Relaxed surfaces of PtCu8 (I4/mmm)

Miller indices refer to the conventional cell with roughly a = 7.7 Å, c = 3.6 Å. A slab's termination, or an adsorbate's site, needn't be the most stable one. Unless it was free, the lattice is the bulk crystal's, which may come from another functional.

A (301) slab (40 Cu and 5 Pt atoms), relaxed in r2SCAN:
45
Lattice="7.6759 0 0 3.8379 6.6765 0 0 0 22.6447" pbc="T T F"
Cu 2.559 1.449 7.178
Cu 5.117 1.449 7.178
Cu 7.676 1.51 7.17
Pt 3.838 3.677 7.165
Cu 6.42 3.707 7.157
Cu 8.931 3.707 7.157
Cu 5.157 5.92 7.159
Cu 7.676 5.921 7.186
Cu 10.194 5.92 7.159
Pt 0 0 9.241
Cu 2.589 0.005 9.235
Cu 5.087 0.005 9.235
Cu 1.309 2.247 9.211
Cu 6.367 2.247 9.211
Cu 7.676 4.465 9.201
Cu 3.838 2.209 9.268
Cu 5.148 4.433 9.263
Cu 10.204 4.433 9.263
Cu 3.838 0.771 11.293
Cu 2.588 2.98 11.322
Cu 5.088 2.98 11.322
Pt 7.676 2.98 11.322
Cu 6.368 5.222 11.293
Cu 8.984 5.222 11.293
Cu 1.308 0.738 11.352
Cu 6.368 0.738 11.352
Cu 3.838 5.189 11.352
Cu 2.528 1.527 13.382
Cu 5.148 1.527 13.382
Cu 7.676 1.496 13.444
Cu 6.367 3.714 13.434
Cu 8.985 3.714 13.434
Cu 3.838 3.752 13.377
Cu 5.087 5.955 13.41
Pt 7.676 5.96 13.403
Cu 10.265 5.955 13.41
Cu 2.518 0.04 15.486
Cu 5.157 0.04 15.486
Cu 7.676 0.04 15.459
Pt 3.838 2.283 15.479
Cu 6.42 2.253 15.488
Cu 8.931 2.253 15.488
Cu 5.117 4.512 15.466
Cu 7.676 4.451 15.475
Cu 10.235 4.512 15.466

A (301) slab with H added as an adsorbate (40 Cu, 1 H and 5 Pt atoms), relaxed in r2SCAN with the first 27 atoms held:
46
Lattice="7.6759 0 0 3.8379 6.6765 0 0 0 22.6447" pbc="T T F"
Cu 2.559 1.449 5.928
Cu 5.117 1.449 5.928
Cu 7.676 1.51 5.92
Pt 3.838 3.677 5.915
Cu 6.42 3.707 5.907
Cu 8.931 3.707 5.907
Cu 5.157 5.92 5.909
Cu 7.676 5.921 5.936
Cu 10.194 5.92 5.909
Pt 0 0 7.991
Cu 2.589 0.005 7.985
Cu 5.087 0.005 7.985
Cu 1.309 2.247 7.961
Cu 3.838 2.209 8.018
Cu 6.367 2.247 7.961
Cu 5.148 4.433 8.013
Cu 10.204 4.433 8.013
Cu 7.676 4.465 7.951
Cu 3.838 0.771 10.043
Cu 6.368 5.222 10.043
Cu 8.984 5.222 10.043
Cu 1.308 0.738 10.102
Cu 6.368 0.738 10.102
Cu 2.588 2.98 10.072
Cu 5.088 2.98 10.072
Pt 7.676 2.98 10.072
Cu 3.838 5.189 10.102
Cu 2.525 1.525 12.121
Cu 5.154 1.515 12.137
Cu 3.829 3.76 12.131
Cu 10.258 5.95 12.133
Cu 7.673 1.483 12.203
Cu 6.365 3.712 12.176
Cu 8.989 3.717 12.195
Cu 5.077 5.957 12.171
Pt 7.678 5.962 12.161
Cu 2.499 0.03 14.232
Cu 8.92 2.243 14.227
Pt 3.82 2.261 14.202
Cu 6.405 2.26 14.228
Cu 7.65 4.431 14.222
Cu 5.123 4.486 14.209
Cu 5.14 0.017 14.294
Cu 7.651 0.028 14.256
Cu 10.229 4.502 14.283
H 10.228 5.956 15.188

A (301) slab with H added as an adsorbate (40 Cu, 1 H and 5 Pt atoms), relaxed in r2SCAN with the first 27 atoms held:
46
Lattice="7.6759 0 0 3.8379 6.6765 0 0 0 22.6447" pbc="T T F"
Cu 2.559 1.449 5.928
Cu 5.117 1.449 5.928
Cu 7.676 1.51 5.92
Pt 3.838 3.677 5.915
Cu 6.42 3.707 5.907
Cu 8.931 3.707 5.907
Cu 5.157 5.92 5.909
Cu 7.676 5.921 5.936
Cu 10.194 5.92 5.909
Pt 0 0 7.991
Cu 2.589 0.005 7.985
Cu 5.087 0.005 7.985
Cu 1.309 2.247 7.961
Cu 3.838 2.209 8.018
Cu 6.367 2.247 7.961
Cu 5.148 4.433 8.013
Cu 10.204 4.433 8.013
Cu 7.676 4.465 7.951
Cu 3.838 0.771 10.043
Cu 6.368 5.222 10.043
Cu 8.984 5.222 10.043
Cu 1.308 0.738 10.102
Cu 6.368 0.738 10.102
Cu 2.588 2.98 10.072
Cu 5.088 2.98 10.072
Pt 7.676 2.98 10.072
Cu 3.838 5.189 10.102
Cu 2.539 1.526 12.127
Cu 5.145 1.526 12.134
Cu 3.843 3.746 12.129
Cu 7.687 1.491 12.201
Cu 6.359 3.708 12.181
Cu 8.986 3.702 12.192
Cu 10.261 5.95 12.155
Cu 5.088 5.962 12.165
Pt 7.671 5.958 12.159
Cu 5.165 0.022 14.239
Cu 7.66 0.016 14.209
Cu 6.42 2.249 14.215
Cu 7.675 4.435 14.221
Cu 5.121 4.498 14.198
Cu 10.233 4.508 14.214
Cu 2.517 0.011 14.272
Cu 8.918 2.235 14.27
Pt 3.847 2.27 14.275
H 2.676 1.533 15.275

A (301) slab with H added as an adsorbate (40 Cu, 1 H and 5 Pt atoms), relaxed in r2SCAN with the first 27 atoms held:
46
Lattice="7.6759 0 0 3.8379 6.6765 0 0 0 22.6447" pbc="T T F"
Cu 2.559 1.449 5.928
Cu 5.117 1.449 5.928
Cu 7.676 1.51 5.92
Pt 3.838 3.677 5.915
Cu 6.42 3.707 5.907
Cu 8.931 3.707 5.907
Cu 5.157 5.92 5.909
Cu 7.676 5.921 5.936
Cu 10.194 5.92 5.909
Pt 0 0 7.991
Cu 2.589 0.005 7.985
Cu 5.087 0.005 7.985
Cu 1.309 2.247 7.961
Cu 3.838 2.209 8.018
Cu 6.367 2.247 7.961
Cu 5.148 4.433 8.013
Cu 10.204 4.433 8.013
Cu 7.676 4.465 7.951
Cu 3.838 0.771 10.043
Cu 6.368 5.222 10.043
Cu 8.984 5.222 10.043
Cu 1.308 0.738 10.102
Cu 6.368 0.738 10.102
Cu 2.588 2.98 10.072
Cu 5.088 2.98 10.072
Pt 7.676 2.98 10.072
Cu 3.838 5.189 10.102
Cu 2.514 1.528 12.145
Cu 5.162 1.528 12.145
Cu 3.838 3.747 12.124
Cu 7.676 1.492 12.189
Cu 6.362 3.714 12.174
Cu 8.99 3.714 12.174
Cu 5.088 5.956 12.159
Pt 7.676 5.95 12.167
Cu 10.264 5.956 12.159
Cu 2.512 0.048 14.235
Cu 5.164 0.048 14.235
Cu 7.676 0.03 14.201
Pt 3.838 2.282 14.218
Cu 5.106 4.52 14.208
Cu 7.676 4.468 14.249
Cu 10.246 4.52 14.208
Cu 6.415 2.265 14.299
Cu 8.937 2.265 14.299
H 7.676 3.039 15.164

A (301) slab with S added as an adsorbate (40 Cu, 5 Pt and 1 S atoms), relaxed in r2SCAN with the first 27 atoms held:
46
Lattice="7.6759 0 0 3.8379 6.6765 0 0 0 22.6447" pbc="T T F"
Cu 2.559 1.449 5.928
Cu 5.117 1.449 5.928
Cu 7.676 1.51 5.92
Pt 3.838 3.677 5.915
Cu 6.42 3.707 5.907
Cu 8.931 3.707 5.907
Cu 5.157 5.92 5.909
Cu 7.676 5.921 5.936
Cu 10.194 5.92 5.909
Pt 0 0 7.991
Cu 2.589 0.005 7.985
Cu 5.087 0.005 7.985
Cu 1.309 2.247 7.961
Cu 3.838 2.209 8.018
Cu 6.367 2.247 7.961
Cu 5.148 4.433 8.013
Cu 10.204 4.433 8.013
Cu 7.676 4.465 7.951
Cu 3.838 0.771 10.043
Cu 6.368 5.222 10.043
Cu 8.984 5.222 10.043
Cu 1.308 0.738 10.102
Cu 6.368 0.738 10.102
Cu 2.588 2.98 10.072
Cu 5.088 2.98 10.072
Pt 7.676 2.98 10.072
Cu 3.838 5.189 10.102
Cu 2.522 1.517 12.111
Cu 5.158 1.504 12.133
Cu 3.827 3.75 12.132
Cu 7.682 1.48 12.187
Cu 6.357 3.703 12.184
Cu 8.995 3.714 12.188
Cu 10.268 5.943 12.178
Cu 5.087 5.952 12.162
Pt 7.685 5.96 12.158
Cu 2.516 0.014 14.226
Cu 0.042 0.069 14.249
Pt 3.823 2.232 14.188
Cu 6.404 2.242 14.232
Cu 8.933 2.237 14.209
Cu 7.627 4.406 14.215
Cu 5.116 4.472 14.215
Cu 10.204 4.426 14.319
Cu 8.919 6.649 14.348
S 10.343 5.967 15.896

A (301) slab with S added as an adsorbate (40 Cu, 5 Pt and 1 S atoms), relaxed in r2SCAN with the first 27 atoms held:
46
Lattice="7.6759 0 0 3.8379 6.6765 0 0 0 22.6447" pbc="T T F"
Cu 2.559 1.449 5.928
Cu 5.117 1.449 5.928
Cu 7.676 1.51 5.92
Pt 3.838 3.677 5.915
Cu 6.42 3.707 5.907
Cu 8.931 3.707 5.907
Cu 5.157 5.92 5.909
Cu 7.676 5.921 5.936
Cu 10.194 5.92 5.909
Pt 0 0 7.991
Cu 2.589 0.005 7.985
Cu 5.087 0.005 7.985
Cu 1.309 2.247 7.961
Cu 3.838 2.209 8.018
Cu 6.367 2.247 7.961
Cu 5.148 4.433 8.013
Cu 10.204 4.433 8.013
Cu 7.676 4.465 7.951
Cu 3.838 0.771 10.043
Cu 6.368 5.222 10.043
Cu 8.984 5.222 10.043
Cu 1.308 0.738 10.102
Cu 6.368 0.738 10.102
Cu 2.588 2.98 10.072
Cu 5.088 2.98 10.072
Pt 7.676 2.98 10.072
Cu 3.838 5.189 10.102
Cu 3.838 3.721 12.129
Cu 2.543 1.512 12.152
Cu 5.133 1.512 12.152
Cu 7.676 1.474 12.193
Cu 6.364 3.698 12.186
Cu 8.987 3.698 12.186
Cu 5.095 5.941 12.158
Cu 10.257 5.941 12.158
Pt 7.676 5.957 12.151
Cu 6.44 2.227 14.224
Cu 8.912 2.227 14.224
Cu 7.676 4.4 14.224
Cu 2.576 4.458 14.193
Cu 5.1 4.458 14.193
Cu 3.838 6.673 14.186
Pt 3.838 2.267 14.304
Cu 6.292 6.598 14.296
Cu 9.06 6.598 14.296
S 3.838 0.584 15.888
